Relaxed surfaces of MgSiAs2 (I-42d)

Miller indices refer to the conventional cell with roughly a = 5.9 Å, c = 10.7 Å. A slab's termination, or an adsorbate's site, needn't be the most stable one. Unless it was free, the lattice is the bulk crystal's, which may come from another functional.

A (110) slab (12 As, 6 Mg and 6 Si atoms), relaxed in r2SCAN:
24
Lattice="6.788 0 0 -1.6315 6.589 0 0 0 25.0853" pbc="T T F"
As -0.716 5.687 6.859
As 3.685 2.748 7.338
Mg 3.189 0.131 7.665
Si 5.809 3.676 7.774
As 0.394 2.462 9.19
Mg -1.572 6.433 9.267
Si 2.637 3.227 9.389
As 2.783 5.571 9.637
As 3.592 2.284 11.35
Mg -0.747 3.201 11.484
As -0.443 5.823 11.579
Si 1.81 6.522 11.558
As 2.951 5.823 13.506
Si -1.584 6.522 13.527
Mg 2.647 3.201 13.601
As 0.198 2.284 13.735
As -0.611 5.571 15.449
Si -0.757 3.227 15.696
Mg 1.822 6.433 15.818
As 3.788 2.462 15.895
Si 2.415 3.676 17.312
Mg 6.583 0.131 17.42
As 0.291 2.748 17.747
As 2.678 5.687 18.226

A (102) slab (24 As, 12 Mg and 12 Si atoms), relaxed in r2SCAN:
48
Lattice="5.9163 0 0 0 15.9472 0 0 0 24.5267" pbc="T T F"
As 4.432 2.218 6.877
As 4.029 13.9 7.013
As 4.722 5.936 7.077
As 4.349 9.665 7.37
Mg 5.543 15.879 7.641
Mg 5.586 11.983 7.716
Si 5.558 3.88 7.812
Si 5.647 7.856 7.975
Mg 3.09 1.79 9.14
Si 3.119 13.75 9.114
Mg 3.063 5.734 9.156
As 1.617 7.89 9.241
Si 3.005 9.828 9.31
As 1.747 11.797 9.29
As 1.365 3.784 9.369
As 1.599 15.582 9.362
As 4.509 13.713 11.063
As 4.742 1.564 11.212
Si 0.114 15.514 11.22
Si 0.09 3.556 11.344
As 4.512 5.386 11.337
As 4.29 9.59 11.286
Mg 0.107 11.58 11.336
Mg 0.044 7.57 11.379
Mg 3.002 1.39 13.148
As 1.553 3.573 13.19
Si 3.048 5.404 13.182
Mg 3.065 13.326 13.191
As 1.332 15.316 13.241
As 1.783 7.396 13.315
Si 3.072 9.392 13.306
As 1.551 11.193 13.463
As 4.323 5.175 15.158
As 4.557 9.324 15.164
As 4.705 13.109 15.236
Si 0.047 15.079 15.217
As 4.575 1.069 15.286
Mg 0.105 3.225 15.371
Mg 0.132 7.169 15.387
Si 0.161 11.156 15.413
Si 2.689 1.103 16.552
Si 2.6 5.08 16.715
Mg 2.628 12.924 16.811
Mg 2.585 9.028 16.885
As 1.391 15.241 17.157
As 1.764 3.023 17.45
As 1.071 11.006 17.514
As 1.474 6.742 17.65

A (116) slab (28 As, 14 Mg and 14 Si atoms), relaxed in r2SCAN with the first 24 atoms held:
56
Lattice="8.3669 0 0 0 13.6413 0 0 0 24.6261" pbc="T T F"
Mg 0 4.19 10.439
Si 4.183 4.19 10.439
Mg 2.092 11.01 10.439
Si 6.275 11.01 10.439
As 0.153 6.779 10.788
As 1.938 13.599 10.788
As 4.03 6.497 10.909
As 6.428 13.317 10.909
Si 0 0.341 12.078
Mg 4.183 0.341 12.078
Si 2.092 7.161 12.078
Mg 6.275 7.161 12.078
As 4.337 2.93 12.428
As 6.122 9.751 12.428
As 8.214 2.648 12.548
As 2.245 9.468 12.548
Mg 2.092 3.313 13.717
Si 6.275 3.313 13.717
Mg 0 10.133 13.717
Si 4.183 10.133 13.717
As 1.938 5.902 14.067
As 0.153 12.722 14.067
As 6.428 5.62 14.187
As 4.03 12.44 14.187
As 0.223 1.06 7.221
As 1.868 7.881 7.221
As 3.962 0.695 7.454
As 6.497 7.515 7.454
Mg 2.651 5.486 7.632
Mg 7.808 12.307 7.632
Si 5.377 5.598 7.747
Si 5.081 12.419 7.747
Mg 6.378 1.315 8.598
Mg 4.081 8.135 8.598
Si 1.968 1.136 8.703
Si 0.124 7.957 8.703
As 6.132 3.899 9.191
As 4.327 10.72 9.191
As 2.231 3.474 9.276
As 8.227 10.294 9.276
Si 0.069 6.128 15.391
Mg 4.185 6.287 15.379
Si 2.023 12.948 15.391
Mg 6.274 13.108 15.379
As 5.929 2.108 15.789
As 4.529 8.928 15.789
As 2.008 1.63 15.883
As 0.084 8.451 15.883
Si 3.798 2.887 16.449
Si 6.66 9.708 16.449
Mg 8.249 2.919 16.666
Mg 2.209 9.74 16.666
As 3.262 4.874 17.443
As 7.196 11.695 17.443
As 0.777 5.165 17.486
As 1.315 11.986 17.486

A (103) slab (32 As, 16 Mg and 16 Si atoms), relaxed in r2SCAN with the first 26 atoms held:
64
Lattice="10.7741 0 0 3.2487 11.3778 0 0 0 26.5308" pbc="T T F"
As 5.789 2.962 11.088
As 7.413 8.651 11.088
Mg 7.443 0.951 11.357
Mg 9.067 6.64 11.357
As 9.79 2.045 11.739
As 11.414 7.734 11.739
Mg 2.056 5.566 12.121
Mg 3.68 11.255 12.121
As 2.897 0.711 12.39
As 4.522 6.4 12.39
Si 5.818 4.491 12.884
Si 7.443 10.18 12.884
As 8.046 5.168 13.265
As 9.671 10.857 13.265
Si 9.581 3.417 13.647
Si 11.205 9.106 13.647
As 11.69 4.353 14.14
As 13.314 10.042 14.14
Mg 2.57 2.343 14.41
Mg 4.194 8.032 14.41
As 4.917 3.436 14.792
As 6.541 9.125 14.792
Mg 6.332 1.268 15.173
Mg 7.957 6.957 15.173
As 8.798 2.102 15.443
As 10.423 7.791 15.443
As 6.183 1.99 7.513
As 10.341 1.78 7.815
As 12.226 7.301 8.051
Si 8.154 0.97 8.215
As 5.638 6.626 8.432
Mg 1.495 0.097 8.571
As 4.304 0.623 8.645
Si 9.983 7.039 8.555
Mg 3.298 5.624 8.729
Mg 6.652 4.32 9.015
Mg 8.615 9.513 9.018
As 9.254 4.965 9.231
As 10.952 10.523 9.462
Si 10.649 3.11 9.778
Si 12.468 8.777 9.843
As 2.173 3.696 10.1
As 3.902 9.515 10.185
Si 5.357 7.618 10.496
Si 3.749 1.948 10.577
Si 9.967 0.181 15.945
Si 11.676 5.806 16.04
As 1.418 0.929 16.374
As 3.167 6.565 16.37
Si 6.167 10.546 16.682
Si 4.768 4.814 16.752
As 8.36 11.276 17.059
As 6.942 5.629 17.306
Mg 8.86 3.699 17.533
Mg 9.783 9.181 17.479
As 11.991 10.737 17.84
Mg 1.815 3.069 17.899
Mg 3.124 8.724 17.878
Si 7.334 7.781 17.988
As 10.977 5.072 18.118
Si 5.734 1.686 18.295
As 5.583 9.227 18.519
As 4.313 3.501 18.699
As 7.934 1.486 19.003
